Relaxed structures: Pm-3m TiRu(100) on P-3m1 CaMg2Bi2(10-11)

9 cells of TiRu(100) on 2 of CaMg2Bi2(10-11), with [010] along [2-1-1-3]; the film is strained by +1.5% and −4.2% in the plane and +0.8% along its normal. The learned potential PET-MAD placed the film on the substrate, for up to three pairs of terminations. DFT then relaxed up to 6 Å on each side of the interface, with the rest of the substrate held and the rest of the film rigid, and the same atoms of each slab alone.

The interface (28 Bi, 14 Ca, 28 Mg, 36 Ru and 36 Ti atoms), relaxed in r2SCAN+rVV10:
142
Lattice="2.367 8.6799 0 -9.4682 0 0 0 0 50.4" pbc="T T F"
Mg -4.74 2.019 7.565
Mg -0.006 2.019 7.565
Bi -7.107 3.544 7.869
Bi -2.373 3.544 7.869
Ca -4.738 5.809 8.428
Ca -0.004 5.809 8.428
Bi -7.106 8.034 8.504
Bi -2.372 8.034 8.504
Mg -7.106 0.822 9.377
Mg -2.372 0.822 9.377
Mg -7.1 3.849 10.794
Mg -2.366 3.849 10.794
Bi -4.736 5.39 11.608
Bi -0.001 5.39 11.608
Ca -7.101 7.703 11.852
Ca -2.366 7.703 11.852
Bi -7.101 1.271 12.261
Bi -2.367 1.271 12.261
Mg -4.734 2.792 12.996
Mg 0 2.792 12.996
Mg -4.734 5.819 14.475
Mg 0 5.819 14.475
Bi -7.101 7.34 15.211
Bi -2.367 7.34 15.211
Ca -7.101 0.934 15.542
Ca -2.367 0.934 15.542
Bi -4.734 3.208 15.874
Bi 0 3.208 15.874
Mg -7.101 4.729 16.61
Mg -2.367 4.729 16.61
Mg -7.101 7.755 18.089
Mg -2.367 7.755 18.089
Bi -7.101 0.596 18.824
Bi -2.367 0.596 18.824
Ca -4.734 2.87 19.156
Ca 0 2.87 19.156
Bi -7.101 5.144 19.488
Bi -2.367 5.144 19.488
Mg -4.734 6.665 20.224
Mg 0 6.665 20.224
Mg -7.101 1.012 21.702
Mg -2.367 1.012 21.702
Bi -4.734 2.533 22.438
Bi 0 2.533 22.438
Ca -7.101 4.807 22.77
Ca -2.367 4.807 22.77
Bi -4.734 7.081 23.102
Bi 0 7.081 23.102
Mg -7.101 8.602 23.837
Mg -2.367 8.602 23.837
Mg -4.734 2.949 25.316
Mg 0 2.949 25.316
Bi -7.101 4.469 26.052
Bi -2.367 4.469 26.052
Ca -4.742 6.692 26.425
Ca -0.029 6.786 26.378
Bi 0.065 0.286 26.703
Bi -4.778 0.323 26.772
Mg -2.336 1.758 27.338
Mg -7.11 1.943 27.441
Mg -7.394 5.3 28.804
Mg -2.543 4.661 28.906
Bi -4.846 5.826 29.843
Ca -6.237 8.63 30.042
Bi 0.115 6.945 30.128
Ca -2.761 8.168 30.079
Bi -1.767 1.644 30.176
Bi -7.344 2.866 30.265
Mg -4.448 2.564 30.606
Mg -0.535 4.184 30.727
Ru -3.323 0.415 32.194
Ru -5.511 4.29 32.244
Ru -6.294 1.332 32.251
Ru 0.31 2.247 32.285
Ru -2.533 3.286 32.296
Ru 1.171 5.222 32.288
Ru -1.738 6.159 32.263
Ru -4.689 7.087 32.292
Ru 1.763 8.047 32.312
Ti -8.113 0.341 33.644
Ti -4.431 2.298 33.629
Ti -3.627 5.202 33.644
Ti -2.85 8.077 33.619
Ti -1.55 1.319 33.674
Ti -7.305 3.251 33.654
Ti -0.706 4.226 33.692
Ti -6.524 6.166 33.68
Ti 0.025 7.11 33.666
Ru -3.384 0.366 35.263
Ru -6.261 1.321 35.258
Ru 0.308 2.291 35.273
Ru -2.589 3.267 35.271
Ru -5.472 4.221 35.265
Ru 1.108 5.182 35.28
Ru -1.798 6.153 35.272
Ru -4.682 7.122 35.276
Ru 1.894 8.081 35.286
Ti -8.104 0.366 36.763
Ti -1.532 1.33 36.764
Ti -4.425 2.296 36.756
Ti -7.313 3.257 36.763
Ti -0.74 4.219 36.772
Ti -3.633 5.185 36.761
Ti -6.522 6.151 36.772
Ti 0.044 7.117 36.766
Ti -2.847 8.083 36.759
Ru -3.37 0.363 38.327
Ru -6.263 1.327 38.327
Ru 0.312 2.292 38.327
Ru -2.581 3.256 38.327
Ru -5.474 4.221 38.327
Ru 1.101 5.185 38.327
Ru -1.792 6.15 38.327
Ru -4.685 7.114 38.327
Ru 1.89 8.079 38.327
Ti -8.105 0.364 39.854
Ti -1.53 1.329 39.854
Ti -4.423 2.293 39.854
Ti -7.316 3.257 39.854
Ti -0.741 4.222 39.854
Ti -3.634 5.186 39.854
Ti -6.527 6.151 39.854
Ti 0.048 7.115 39.854
Ti -2.845 8.08 39.854
Ru -3.37 0.361 41.438
Ru -6.263 1.325 41.438
Ru 0.313 2.29 41.438
Ru -2.581 3.254 41.438
Ru -5.474 4.219 41.438
Ru 1.101 5.183 41.438
Ru -1.792 6.148 41.438
Ru -4.685 7.112 41.438
Ru 1.891 8.076 41.438
Ti -8.102 0.37 42.896
Ti -1.527 1.335 42.896
Ti -4.42 2.299 42.896
Ti -7.313 3.264 42.896
Ti -0.738 4.228 42.896
Ti -3.631 5.192 42.896
Ti -6.524 6.157 42.896
Ti 0.051 7.121 42.896
Ti -2.842 8.086 42.896

The strained slab of Pm-3m TiRu(100) alone (36 Ru and 36 Ti atoms), relaxed in r2SCAN+rVV10:
72
Lattice="2.367 8.6799 0 -9.4682 0 0 0 0 24" pbc="T T F"
Ru -3.379 0.36 6.698
Ru -6.272 1.325 6.698
Ru 0.303 2.289 6.698
Ru -2.59 3.254 6.698
Ru -5.483 4.218 6.698
Ru 1.092 5.183 6.698
Ru -1.801 6.147 6.698
Ru -4.694 7.112 6.698
Ru 1.881 8.076 6.698
Ti -8.113 0.36 8.015
Ti -1.538 1.325 8.015
Ti -4.431 2.289 8.015
Ti -7.324 3.254 8.015
Ti -0.749 4.218 8.015
Ti -3.642 5.183 8.015
Ti -6.535 6.147 8.015
Ti 0.04 7.112 8.015
Ti -2.853 8.076 8.015
Ru -3.379 0.36 9.636
Ru -6.272 1.325 9.636
Ru 0.303 2.289 9.636
Ru -2.59 3.254 9.636
Ru -5.483 4.218 9.636
Ru 1.092 5.183 9.636
Ru -1.801 6.147 9.636
Ru -4.694 7.112 9.636
Ru 1.881 8.076 9.636
Ti -8.113 0.361 11.13
Ti -1.538 1.325 11.13
Ti -4.431 2.289 11.13
Ti -7.324 3.254 11.13
Ti -0.749 4.218 11.13
Ti -3.642 5.183 11.13
Ti -6.535 6.147 11.13
Ti 0.04 7.112 11.13
Ti -2.853 8.076 11.13
Ru -3.379 0.36 12.689
Ru -6.272 1.325 12.689
Ru 0.303 2.289 12.689
Ru -2.59 3.254 12.689
Ru -5.483 4.218 12.689
Ru 1.092 5.183 12.689
Ru -1.801 6.147 12.689
Ru -4.694 7.112 12.689
Ru 1.881 8.076 12.689
Ti -8.114 0.362 14.216
Ti -1.539 1.326 14.216
Ti -4.432 2.291 14.216
Ti -7.325 3.255 14.216
Ti -0.75 4.219 14.216
Ti -3.643 5.184 14.216
Ti -6.536 6.148 14.216
Ti 0.039 7.113 14.216
Ti -2.854 8.077 14.216
Ru -3.378 0.358 15.8
Ru -6.271 1.323 15.8
Ru 0.304 2.287 15.8
Ru -2.589 3.252 15.8
Ru -5.482 4.216 15.8
Ru 1.093 5.181 15.8
Ru -1.8 6.145 15.8
Ru -4.693 7.11 15.8
Ru 1.882 8.074 15.8
Ti -8.111 0.368 17.258
Ti -1.535 1.332 17.258
Ti -4.428 2.297 17.258
Ti -7.321 3.261 17.258
Ti -0.746 4.226 17.258
Ti -3.639 5.19 17.258
Ti -6.532 6.154 17.258
Ti 0.043 7.119 17.258
Ti -2.85 8.083 17.258

The interface (28 Bi, 14 Ca, 28 Mg, 36 Ru and 36 Ti atoms), relaxed in r2SCAN+rVV10:
142
Lattice="2.367 8.6799 0 -9.4682 0 0 0 0 50.4" pbc="T T F"
Mg -4.74 2.019 7.303
Mg -0.006 2.019 7.303
Bi -7.107 3.544 7.607
Bi -2.373 3.544 7.607
Ca -4.738 5.809 8.166
Ca -0.004 5.809 8.166
Bi -7.106 8.034 8.242
Bi -2.372 8.034 8.242
Mg -7.106 0.822 9.115
Mg -2.372 0.822 9.115
Mg -7.1 3.849 10.533
Mg -2.366 3.849 10.533
Bi -4.736 5.39 11.347
Bi -0.001 5.39 11.347
Ca -7.101 7.703 11.59
Ca -2.366 7.703 11.59
Bi -7.101 1.271 11.999
Bi -2.367 1.271 11.999
Mg -4.734 2.792 12.734
Mg 0 2.792 12.734
Mg -4.734 5.819 14.213
Mg 0 5.819 14.213
Bi -7.101 7.34 14.949
Bi -2.367 7.34 14.949
Ca -7.101 0.934 15.281
Ca -2.367 0.934 15.281
Bi -4.734 3.208 15.612
Bi 0 3.208 15.612
Mg -7.101 4.729 16.348
Mg -2.367 4.729 16.348
Mg -7.101 7.755 17.827
Mg -2.367 7.755 17.827
Bi -7.101 0.596 18.562
Bi -2.367 0.596 18.562
Ca -4.734 2.87 18.894
Ca 0 2.87 18.894
Bi -7.101 5.144 19.226
Bi -2.367 5.144 19.226
Mg -4.734 6.665 19.962
Mg 0 6.665 19.962
Mg -7.101 1.012 21.441
Mg -2.367 1.012 21.441
Bi -4.734 2.533 22.176
Bi 0 2.533 22.176
Ca -7.101 4.807 22.508
Ca -2.367 4.807 22.508
Bi -4.734 7.081 22.84
Bi 0 7.081 22.84
Mg -7.101 8.602 23.575
Mg -2.367 8.602 23.575
Mg -4.734 2.949 25.054
Mg 0 2.949 25.054
Bi -7.101 4.469 25.79
Bi -2.367 4.469 25.79
Ca -4.704 6.727 26.146
Ca -0.012 6.73 26.084
Bi -0.055 0.346 26.408
Bi -4.683 0.356 26.474
Mg -7.117 1.837 27.206
Mg -2.368 1.924 27.611
Mg -2.254 4.917 28.525
Mg -7.157 4.706 28.8
Ca -6.665 8.279 29.374
Bi -4.673 6.038 29.575
Ca -2.665 8.557 29.585
Mg -4.021 3.248 30.163
Bi -0.089 5.882 30.174
Bi -7.414 2.151 30.293
Mg -0.998 3.078 30.402
Bi -2.14 0.492 30.485
Ti -0.082 1.181 32.541
Ti 0.836 4.085 32.542
Ti -2.106 5.022 32.478
Ti 1.479 7.027 32.548
Ti -6.687 0.252 32.626
Ti -2.982 2.197 32.63
Ti -5.794 3.03 32.597
Ti -5.04 5.998 32.582
Ti -1.316 7.896 32.646
Ru -1.076 3.124 34.043
Ru -6.863 5.038 34.045
Ru -3.2 6.962 34.048
Ru -1.878 0.208 34.117
Ru -4.788 1.171 34.095
Ru -7.671 2.145 34.095
Ru -3.981 4.09 34.06
Ru -0.291 6.001 34.076
Ru -6.096 7.932 34.055
Ti -0.04 1.186 35.649
Ti 0.756 4.078 35.637
Ti -2.135 5.04 35.629
Ti -5.036 6.001 35.642
Ti 1.541 6.963 35.646
Ti -6.622 0.212 35.66
Ti -2.927 2.151 35.658
Ti -5.825 3.113 35.658
Ti -1.357 7.929 35.665
Ru -1.879 0.22 37.175
Ru -4.774 1.181 37.17
Ru -7.666 2.149 37.171
Ru -1.088 3.114 37.16
Ru -3.982 4.078 37.162
Ru -6.877 5.041 37.164
Ru -0.301 6.003 37.167
Ru -3.197 6.965 37.161
Ru -6.089 7.931 37.164
Ti -6.614 0.218 38.739
Ti -0.039 1.182 38.739
Ti -2.932 2.147 38.739
Ti -5.825 3.111 38.739
Ti 0.75 4.075 38.739
Ti -2.143 5.04 38.739
Ti -5.036 6.004 38.739
Ti 1.539 6.969 38.739
Ti -1.354 7.933 38.739
Ru -1.879 0.217 40.214
Ru -4.772 1.181 40.214
Ru -7.665 2.146 40.214
Ru -1.09 3.11 40.214
Ru -3.983 4.074 40.214
Ru -6.876 5.039 40.214
Ru -0.301 6.003 40.214
Ru -3.194 6.968 40.214
Ru -6.087 7.932 40.214
Ti -6.614 0.215 41.861
Ti -0.038 1.18 41.861
Ti -2.931 2.144 41.861
Ti -5.825 3.109 41.861
Ti 0.751 4.073 41.861
Ti -2.142 5.037 41.861
Ti -5.035 6.002 41.861
Ti 1.54 6.966 41.861
Ti -1.353 7.931 41.861
Ru -1.879 0.215 43.12
Ru -4.772 1.18 43.12
Ru -7.665 2.144 43.12
Ru -1.09 3.109 43.12
Ru -3.983 4.073 43.12
Ru -6.876 5.037 43.12
Ru -0.301 6.002 43.12
Ru -3.194 6.966 43.12
Ru -6.087 7.931 43.12

The strained slab of Pm-3m TiRu(100) alone (36 Ru and 36 Ti atoms), relaxed in r2SCAN+rVV10:
72
Lattice="2.367 8.6799 0 -9.4682 0 0 0 0 24" pbc="T T F"
Ti -6.617 0.231 6.765
Ti -0.043 1.196 6.765
Ti -2.936 2.16 6.765
Ti -5.829 3.125 6.765
Ti 0.747 4.089 6.765
Ti -2.146 5.053 6.765
Ti -5.04 6.018 6.765
Ti 1.536 6.982 6.765
Ti -1.357 7.947 6.765
Ru -1.884 0.23 8.183
Ru -4.777 1.195 8.183
Ru -7.67 2.159 8.183
Ru -1.095 3.123 8.183
Ru -3.988 4.088 8.183
Ru -6.881 5.052 8.183
Ru -0.306 6.017 8.183
Ru -3.199 6.981 8.183
Ru -6.092 7.946 8.183
Ti -6.618 0.23 9.788
Ti -0.042 1.195 9.788
Ti -2.936 2.159 9.788
Ti -5.829 3.124 9.788
Ti 0.746 4.088 9.788
Ti -2.147 5.053 9.788
Ti -5.04 6.017 9.788
Ti 1.536 6.981 9.788
Ti -1.358 7.946 9.788
Ru -1.884 0.23 11.3
Ru -4.777 1.195 11.3
Ru -7.67 2.159 11.3
Ru -1.095 3.124 11.3
Ru -3.988 4.088 11.3
Ru -6.881 5.053 11.3
Ru -0.306 6.017 11.3
Ru -3.199 6.981 11.3
Ru -6.092 7.946 11.3
Ti -6.618 0.231 12.874
Ti -0.043 1.195 12.874
Ti -2.936 2.159 12.874
Ti -5.829 3.124 12.874
Ti 0.746 4.088 12.874
Ti -2.147 5.053 12.874
Ti -5.04 6.017 12.874
Ti 1.535 6.982 12.874
Ti -1.358 7.946 12.874
Ru -1.883 0.23 14.348
Ru -4.776 1.194 14.348
Ru -7.669 2.159 14.348
Ru -1.094 3.123 14.348
Ru -3.987 4.087 14.348
Ru -6.88 5.052 14.348
Ru -0.305 6.016 14.348
Ru -3.198 6.981 14.348
Ru -6.091 7.945 14.348
Ti -6.618 0.228 15.995
Ti -0.043 1.192 15.995
Ti -2.936 2.157 15.995
Ti -5.829 3.121 15.995
Ti 0.746 4.086 15.995
Ti -2.147 5.05 15.995
Ti -5.04 6.015 15.995
Ti 1.536 6.979 15.995
Ti -1.357 7.944 15.995
Ru -1.883 0.228 17.255
Ru -4.777 1.193 17.255
Ru -7.669 2.157 17.255
Ru -1.094 3.122 17.255
Ru -3.987 4.086 17.255
Ru -6.88 5.05 17.255
Ru -0.305 6.015 17.255
Ru -3.198 6.979 17.255
Ru -6.091 7.944 17.255
